Relaxed structures from a DFT study of HF adsorbed on GaN(0001), with NH2 on three in four of the top Ga atoms and NH3 on the rest

They can include metastable forms and reference structures, such as a clean host or a free molecule. Learned potentials proposed many of the starting structures, and made any amorphous part.

A slab (FGa48H37N60), relaxed in r2SCAN+rVV10 with the first 57 atoms held:
146
Lattice="11.0056 0 0 -5.5028 9.5311 0 0 0 29" pbc="T T F"
H 1.828 0.011 5
H -0.904 1.588 5
H 1.828 3.165 5
H 7.331 3.188 5
H 4.598 4.766 5
H 7.33 6.342 5
H 1.827 6.365 5
H -0.904 7.942 5
H 1.828 9.52 5
N 7.339 0.003 6.02
N 4.586 1.588 5.954
N 10.085 1.588 6.02
N 1.836 3.18 6.02
N 7.339 3.174 6.02
N -0.917 4.766 5.954
N 4.582 4.766 6.02
N -3.667 6.357 6.02
N 1.836 6.351 6.02
N -0.921 7.942 6.02
N 4.586 7.943 5.954
N -3.667 9.528 6.02
Ga 3.708 0.068 6.603
Ga 0.917 1.588 6.64
Ga 6.341 1.589 6.604
Ga 3.708 3.109 6.603
Ga -1.795 3.245 6.604
Ga 0.839 4.766 6.603
Ga 6.42 4.766 6.64
Ga -1.795 6.286 6.603
Ga 3.708 6.422 6.603
Ga 0.917 7.943 6.64
Ga 6.342 7.943 6.603
Ga 3.708 9.463 6.604
N 3.668 0 8.56
N 9.171 0 8.56
N 0.917 1.589 8.56
N 6.42 1.589 8.56
N -1.834 3.177 8.56
N 3.668 3.177 8.56
N 0.917 4.766 8.56
N 6.42 4.766 8.56
N -1.834 6.354 8.56
N 3.668 6.354 8.56
N -4.586 7.943 8.56
N 0.917 7.943 8.56
Ga 1.834 0 9.198
Ga 7.337 0 9.198
Ga -0.917 1.589 9.198
Ga 4.586 1.589 9.198
Ga 1.834 3.177 9.198
Ga 7.337 3.177 9.198
Ga -0.917 4.766 9.198
Ga 4.586 4.766 9.198
Ga -3.668 6.354 9.198
Ga 1.834 6.354 9.198
Ga -0.917 7.943 9.198
Ga 4.586 7.943 9.198
N 1.833 0.005 11.138
N -0.912 1.588 11.14
N 4.583 1.587 11.144
N 1.83 3.175 11.138
N 7.338 3.182 11.144
N -0.916 4.767 11.149
N 4.588 4.763 11.139
N 1.835 6.36 11.14
N 7.333 6.355 11.138
N -0.912 7.938 11.139
N 4.586 7.943 11.146
N 1.831 9.526 11.138
Ga 9.168 0.004 11.783
Ga 0.92 1.589 11.806
Ga 6.42 1.585 11.771
Ga -1.829 3.172 11.779
Ga 3.661 3.18 11.784
Ga 0.927 4.77 11.788
Ga 6.417 4.774 11.792
Ga 3.668 6.349 11.789
Ga -1.842 6.359 11.79
Ga -4.581 7.949 11.789
Ga 0.916 7.94 11.807
Ga -1.836 9.52 11.783
N 9.164 0.01 13.724
N 0.918 1.592 13.741
N 6.423 1.591 13.72
N -1.829 3.17 13.742
N 3.657 3.175 13.726
N 0.93 4.778 13.729
N 6.42 4.769 13.733
N 3.676 6.343 13.733
N -1.853 6.356 13.734
N 0.915 7.945 13.745
N -4.578 7.953 13.73
N -1.831 9.514 13.723
Ga 4.575 1.582 14.274
Ga 7.343 3.185 14.3
Ga -0.907 4.777 14.283
Ga 4.586 7.946 14.293
Ga 1.841 0.014 14.407
Ga -0.904 1.58 14.406
Ga 1.824 3.189 14.418
Ga 4.587 4.751 14.399
Ga 1.843 6.367 14.419
Ga 7.319 6.359 14.418
Ga -0.922 7.928 14.41
Ga 1.83 9.525 14.394
F -0.881 4.786 16.123
N 2.021 0.146 16.299
N 7.251 0.103 16.313
N 4.533 1.508 16.272
N 10.118 1.46 16.323
N 7.15 3.078 16.289
N 1.891 3.336 16.313
N 4.678 4.506 16.293
N 7.103 6.402 16.317
N 1.985 6.491 16.317
N -1.093 7.826 16.305
N 4.569 7.953 16.279
H 3.631 1.057 16.532
H 7.059 2.088 16.548
H 6.227 3.547 16.47
H 5.342 0.971 16.607
H 0.011 1.835 16.618
H 4.56 2.458 16.649
H 1.031 3.766 16.645
H 3.735 4.28 16.623
H -0.996 6.852 16.582
H 5.417 7.443 16.586
H 3.696 7.481 16.58
H -2.904 8.898 16.618
H 4.578 8.933 16.598
H 8.161 0.417 16.652
H 9.459 2.12 16.726
H 1.961 2.417 16.742
H 7.267 5.492 16.732
H 2.26 5.579 16.675
H 1.052 6.633 16.697
H -3.159 6.987 16.692
H 1.693 8.679 16.663
H 1.151 0.121 16.818
H 5.01 5.324 16.791
H -0.408 8.355 16.834
H 7.835 3.495 16.94
H -1.463 4.523 17.91
N -2.178 4.15 18.53
H -2.559 4.923 19.063
H -1.727 3.529 19.191
